Relaxed structures from a DFT study of the gas-phase ligand exchange InF3 + Zn(C2H5)2 → In(C2H5)F2 + Zn(C2H5)F

They can include metastable forms and fragments. Learned potentials proposed many of the starting structures.

The products' complex (4 C, 3 F, 10 H, 1 In and 1 Zn atoms, singlet), relaxed in ωB97X-D3(BJ):
19
pbc="F F F"
In -0.12 0.896 -2.018
F 0.723 2.64 -2.196
F -1.205 1.259 -0.242
F 1.107 0.108 -0.494
Zn 0.151 0.777 1.096
C -0.988 -0.566 -3.276
H -0.236 -0.855 -4.025
H -1.817 -0.09 -3.822
C -1.468 -1.773 -2.463
H -0.639 -2.254 -1.92
H -2.226 -1.486 -1.717
H -1.921 -2.536 -3.117
C 0.428 0.831 3.025
H -0.374 0.238 3.497
H 0.261 1.871 3.355
C 1.805 0.335 3.486
H 1.985 -0.712 3.192
H 1.911 0.386 4.584
H 2.624 0.933 3.054

The products' complex (4 C, 3 F, 10 H, 1 In and 1 Zn atoms, singlet), relaxed in ωB97X-D3(BJ):
19
pbc="F F F"
In -1.07 -1.059 -0.376
F -2.603 0.018 -0.917
F -0.681 -0.089 1.455
F 0.433 0.336 -0.847
Zn 0.425 1.406 0.813
C -0.624 -3.122 -0.541
H -0.393 -3.473 0.477
H 0.311 -3.192 -1.119
C -1.741 -3.951 -1.18
H -2.676 -3.897 -0.601
H -1.972 -3.611 -2.202
H -1.455 -5.014 -1.244
C 1.21 3.073 1.447
H 0.393 3.689 1.859
H 1.863 2.833 2.304
C 1.989 3.856 0.381
H 2.411 4.791 0.789
H 1.35 4.135 -0.472
H 2.829 3.271 -0.026
